Relaxed point defects in Ti2Si (I4/mcm)

Each is one defect in a periodic cell, named by the atoms that it adds and removes. Nearby atoms may have rearranged, and its site needn't be the most stable one. Unless it was free, the lattice is the bulk crystal's, which may come from another functional.

Ga in place of one Ti atom (GaSi16Ti31), relaxed in r2SCAN:
48
Lattice="0 0 9.8385 6.134 -6.134 -4.9193 6.134 6.134 4.9193" pbc="T T T"
Ti 7.091 -4.007 -2.474
Si 6.143 -6.119 -1.231
Si 3.084 -3.06 -1.231
Ti 5.202 -4.002 0.002
Ti 7.083 -2.12 0.002
Ti 4.034 -0.943 0.002
Ti 10.145 -0.941 0.002
Si 6.143 -6.119 1.235
Si 3.084 -3.06 1.235
Si 0.008 0.004 1.225
Si 6.14 0.004 1.235
Ti 7.091 -4.007 2.477
Ti 5.197 -2.113 2.477
Ti 2.119 -0.95 2.461
Ti 8.254 -0.949 2.469
Ti 4.01 0.941 2.461
Ti 10.149 0.945 2.459
Ti 7.091 2.129 2.462
Si 3.074 -3.062 3.698
Si 6.12 0.045 3.674
Si 3.073 3.07 3.688
Ti 5.155 -4.048 4.921
Ga 7.028 -2.175 4.921
Ti 3.992 -0.918 4.921
Ti 10.163 -0.944 4.921
Ti 2.126 0.965 4.921
Ti 8.26 0.959 4.921
Ti 5.195 2.119 4.921
Ti 7.087 4.009 4.921
Si 3.074 -3.062 6.145
Si 6.12 0.045 6.168
Si 3.073 3.07 6.155
Ti 5.197 -2.113 7.365
Ti 2.119 -0.95 7.381
Ti 8.254 -0.949 7.372
Ti 4.01 0.941 7.381
Ti 10.149 0.945 7.383
Ti 7.091 2.129 7.38
Ti 5.199 4.022 7.381
Si 0.008 0.004 8.617
Si 6.14 0.004 8.607
Si 3.114 3.05 8.594
Ti 2.151 0.922 9.841
Ti 8.263 0.942 9.841
Ti 5.188 2.125 9.84
Ti 7.078 4.018 9.841
Si 3.114 3.05 11.087
Ti 5.199 4.022 12.3

Ga in place of one Si atom (GaSi15Ti32), relaxed in r2SCAN:
48
Lattice="0 0 9.8385 6.134 -6.134 -4.9193 6.134 6.134 4.9193" pbc="T T T"
Ti 7.085 -3.989 -2.437
Si 3.075 -3.061 -1.228
Ti 5.195 -4.006 0.001
Ti 7.084 -2.121 0.002
Ti 4.016 -0.94 0.002
Ti 10.131 -0.942 -0.018
Si 3.069 -3.061 1.232
Ga 0.005 0.003 1.232
Si 6.139 0.003 1.232
Ti 7.084 -4.007 2.462
Ti 5.195 -2.122 2.461
Ti 2.147 -0.942 2.482
Ti 8.263 -0.94 2.462
Ti 4.016 0.946 2.462
Ti 10.131 0.948 2.482
Ti 7.084 2.127 2.462
Si 3.07 -3.067 3.691
Si 9.204 -3.061 3.691
Si 0.005 0.003 3.701
Si 6.139 0.003 3.691
Si 3.075 3.067 3.691
Ti 5.194 -3.989 4.901
Ti 7.082 -2.12 4.921
Ti 4.015 -0.942 4.921
Ti 10.149 -0.941 4.92
Ti 2.13 0.947 4.92
Ti 8.263 0.947 4.921
Ti 5.197 2.127 4.921
Ti 7.084 3.995 4.901
Si 3.075 -3.067 6.151
Si 0.005 0.003 6.151
Si 6.139 0.003 6.151
Si 3.075 3.073 6.151
Ti 5.196 -2.12 7.381
Ti 2.13 -0.941 7.382
Ti 8.263 -0.942 7.381
Ti 4.015 0.947 7.381
Ti 10.149 0.948 7.381
Ti 7.082 2.126 7.381
Ti 5.195 3.994 7.401
Si 0.005 0.003 8.601
Si 6.139 0.003 8.611
Ti 2.147 0.948 9.82
Ti 8.262 0.945 9.84
Ti 5.194 2.127 9.841
Ti 7.084 4.013 9.84
Si 3.07 3.067 11.07
Ti 5.195 4.013 12.301
